Relaxed point defects in CdSiAlP3 (P21)

Each is one defect in a periodic cell, named by the atoms that it adds and removes. Nearby atoms may have rearranged, and its site needn't be the most stable one. Unless it was free, the lattice is the bulk crystal's, which may come from another functional.

Ag in place of one Cd atom (AgAl8Cd7P24Si8, charge +1, atomic moments summing to 1.1 μB), relaxed in r2SCAN+rVV10:
48
Lattice="7.8707 -6.3983 0.084 -7.8707 -6.3983 -0.084 -6.0105 0 -10.0062" pbc="T T T"
Si -9.014 -6.449 -9.564
P -9.08 -4.177 -9.626
P -1.198 -4.117 -9.606
Si -1.11 -6.411 -9.529
P -4.914 -10.177 -9.357
Cd -12.932 -6.335 -9.437
Cd -5.037 -6.412 -9.35
P -4.896 -3.878 -9.325
P -8.846 -7.051 -7.397
P -0.97 -7.029 -7.354
Si -4.871 -9.607 -7.165
Cd -0.988 -9.587 -7.197
Si -4.888 -3.205 -7.163
Cd -0.954 -3.18 -7.234
P -4.962 -7.35 -6.994
P -4.955 -0.943 -7.016
Al -10.827 -6.404 -6.252
Al -2.952 -6.407 -6.186
P -3.112 -10.433 -6.056
Al -6.944 -6.396 -6.131
Al 0.933 -6.402 -6.053
P -6.736 -4.019 -6.131
P -3.1 -4.027 -6.094
P 1.149 -4.03 -6.082
P -2.888 -7.237 -3.98
P -2.881 -0.834 -3.962
Al -3.066 -9.601 -3.851
P -7.158 -7.215 -3.921
Al -3.042 -3.213 -3.859
Al 0.913 -3.204 -3.875
Al 0.916 -9.594 -3.826
P 0.722 -7.228 -3.844
P -1.058 -4.177 -2.993
P -1.092 -10.527 -2.94
Si -9.007 -6.4 -2.923
Cd -5.002 -6.389 -2.84
Si -1.134 -6.444 -2.85
Cd 2.862 -6.39 -2.747
P -5.022 -3.856 -2.701
P 2.825 -3.85 -2.617
P -1.12 -7.11 -0.658
Cd -0.963 -3.186 -0.653
P -1.102 -0.66 -0.678
Ag -0.938 -9.606 -0.635
P -4.826 -7.328 -0.485
Si 2.954 -3.199 -0.457
Si 2.997 -9.616 -0.449
P 3.086 -7.343 -0.405

Ag in place of one Cd atom (AgAl8Cd7P24Si8, atomic moments summing to 0.5 μB), relaxed in r2SCAN+rVV10:
48
Lattice="7.8707 -6.3983 0.084 -7.8707 -6.3983 -0.084 -6.0105 0 -10.0062" pbc="T T T"
Si -8.972 -6.409 -9.594
P -1.175 -4.162 -9.622
P -9.102 -4.149 -9.618
Si -1.117 -6.432 -9.517
P -4.963 -10.213 -9.373
Cd -5.055 -6.405 -9.358
Cd -12.893 -6.345 -9.434
P -4.885 -3.865 -9.325
P -8.839 -7.044 -7.42
P -0.971 -7.034 -7.332
Cd -0.954 -3.182 -7.263
Si -4.88 -9.615 -7.199
Cd -1.004 -9.58 -7.19
Si -4.891 -3.204 -7.162
P -4.953 -7.354 -6.996
P -4.955 -0.949 -7.003
Al -10.818 -6.401 -6.259
Al -2.951 -6.406 -6.174
P -3.13 -10.432 -6.052
Al -6.939 -6.402 -6.137
P -6.743 -4.023 -6.13
P -3.098 -4.025 -6.095
P 1.146 -4.025 -6.085
Al 0.932 -6.399 -6.047
P -2.872 -7.232 -3.968
P -2.882 -0.836 -3.97
P -7.148 -7.216 -3.923
Al -3.046 -3.205 -3.863
Al 0.922 -3.192 -3.878
Al -3.06 -9.6 -3.842
Al 0.905 -9.599 -3.814
P 0.718 -7.225 -3.838
P -1.055 -4.157 -3.012
P -1.098 -10.555 -2.923
Si -9.003 -6.42 -2.917
Cd -4.994 -6.392 -2.827
Si -1.125 -6.415 -2.822
Cd 2.867 -6.391 -2.742
P -5.025 -3.854 -2.694
P 2.825 -3.851 -2.612
Ag -1.001 -9.553 -0.671
P -1.11 -7.09 -0.674
Cd -0.972 -3.202 -0.654
P -1.093 -0.67 -0.666
P -4.786 -7.34 -0.474
Si 2.958 -9.621 -0.429
P 3.072 -7.356 -0.398
Si 2.984 -3.202 -0.449

Ag in place of one Cd atom (AgAl16Cd15P48Si16, charge -1), relaxed in r2SCAN+rVV10:
96
Lattice="0 12.7967 0 -6.0105 6.3983 -10.0062 -9.731 6.3983 9.8381" pbc="T T T"
Si -4.912 9.586 -7.16
Si -4.913 15.988 -7.165
P -4.972 5.441 -6.993
P -4.972 11.84 -6.993
P -6.752 8.768 -6.165
P -6.755 15.177 -6.164
Al -6.951 12.8 -6.128
Al -6.941 19.184 -6.085
P -10.713 11.959 -4.051
P -2.842 11.951 -3.968
P -10.719 18.358 -4.049
P -2.904 5.585 -3.927
Al -10.915 9.587 -3.926
Al -6.909 9.589 -3.939
P -7.131 11.971 -3.915
Al -10.921 15.991 -3.927
Al -6.926 16.031 -3.948
P -7.079 18.394 -3.872
Al -3.064 3.227 -3.832
Al -3.084 9.575 -3.825
P -8.908 8.637 -3.104
P -8.911 15.045 -3.102
Cd -12.836 12.817 -2.918
Si -8.969 12.793 -2.927
Cd -12.839 19.213 -2.918
Si -8.951 19.174 -2.943
Ag -4.978 6.46 -2.842
Cd -4.963 12.816 -2.827
P -12.905 15.364 -2.753
P -12.905 21.764 -2.758
P -5.038 8.924 -2.665
P -5.035 15.351 -2.666
P -8.978 12.152 -0.759
P -8.972 18.558 -0.763
Cd -1.004 3.219 -0.652
P -1.119 5.761 -0.685
Cd -8.859 9.602 -0.738
Cd -1.013 9.6 -0.652
P -1.112 12.151 -0.676
Cd -8.86 16.015 -0.734
P -4.761 5.452 -0.565
P -12.646 11.843 -0.567
Si -12.769 15.987 -0.586
P -12.65 18.243 -0.561
Si -12.771 22.384 -0.59
Si -4.898 9.587 -0.532
P -4.772 11.844 -0.477
Si -4.89 16.011 -0.507
Si -10.844 12.785 0.341
P -10.964 15.042 0.31
Si -10.839 19.182 0.332
P -10.969 21.44 0.312
Si -3.001 6.369 0.41
P -3.112 8.63 0.396
Si -2.977 12.789 0.43
P -3.098 15.043 0.402
Cd -6.832 6.393 0.525
Cd -14.753 12.802 0.482
P -14.641 15.35 0.505
Cd -14.763 19.201 0.474
P -14.641 21.749 0.502
P -6.76 8.946 0.585
Cd -6.871 12.809 0.562
P -6.76 15.353 0.59
P -10.718 12.166 2.507
P -10.713 18.565 2.501
P -2.84 5.766 2.589
P -2.826 12.166 2.595
Cd -10.782 9.619 2.669
Si -6.769 9.587 2.749
Cd -2.901 9.618 2.739
Cd -10.785 16.015 2.668
Cd -2.895 3.221 2.752
Si -6.772 15.986 2.756
P -6.83 5.441 2.918
P -6.83 11.838 2.932
P -8.614 8.77 3.744
Al -12.7 12.777 3.714
P -8.619 15.169 3.746
Al -12.696 19.191 3.679
Al -4.821 6.389 3.753
Al -8.812 12.79 3.791
Al -4.814 12.785 3.756
P -12.902 15.153 3.8
Al -8.806 19.191 3.784
P -12.904 21.56 3.806
P -5.03 8.758 3.879
P -5.028 15.156 3.879
Al -8.798 9.597 5.962
P -8.99 11.969 6.007
Al -8.806 15.991 5.965
P -8.992 18.37 6.004
P -10.781 8.646 6.819
P -10.786 15.036 6.818
Si -10.857 12.777 6.976
Si -10.838 19.19 6.995
